Relaxed surfaces of SrBi2O4 (C2/m)

Miller indices refer to the conventional cell with roughly a = 19.6 Å, b = 4.3 Å, c = 6.2 Å, beta = 95.6°. A slab's termination, or an adsorbate's site, needn't be the most stable one. Unless it was free, the lattice is the bulk crystal's, which may come from another functional.

A (100) slab (12 Bi, 24 O and 6 Sr atoms), relaxed in r2SCAN+rVV10 with the first 14 atoms held:
42
Lattice="4.3331 0 0 0 5.9977 0 0 0 41.2972" pbc="T T F"
Bi 2.167 0.357 17.294
O 0 5.718 17.605
O 2.167 4.243 17.656
Bi 0 3.552 17.787
O 2.167 1.134 19.178
O 0 3.655 19.797
Sr 0 0.081 20.36
Sr 2.167 2.92 20.937
O 2.167 5.344 21.5
O 0 1.867 22.119
Bi 2.167 5.447 23.51
O 0 4.756 23.641
O 2.167 3.281 23.692
Bi 0 2.644 24.003
Bi 0 0.908 7.714
O 2.167 0.3 8.059
O 0 4.82 8.147
Bi 2.167 4.132 8.233
O 0 1.734 9.567
O 2.167 4.224 10.237
Sr 2.167 0.662 10.776
Sr 0 3.502 11.355
O 0 5.934 11.903
O 2.167 2.44 12.546
Bi 0 0.041 13.911
O 2.167 5.347 14.026
O 0 3.875 14.104
Bi 2.167 3.243 14.417
Bi 0 5.756 26.88
O 2.167 5.124 27.194
O 0 3.652 27.271
Bi 2.167 2.96 27.386
O 0 0.562 28.751
O 2.167 3.065 29.394
Sr 2.167 5.497 29.942
Sr 0 2.339 30.521
O 0 4.775 31.06
O 2.167 1.267 31.731
Bi 0 4.867 33.064
O 0 2.701 33.238
O 2.167 4.179 33.15
Bi 2.167 2.094 33.583
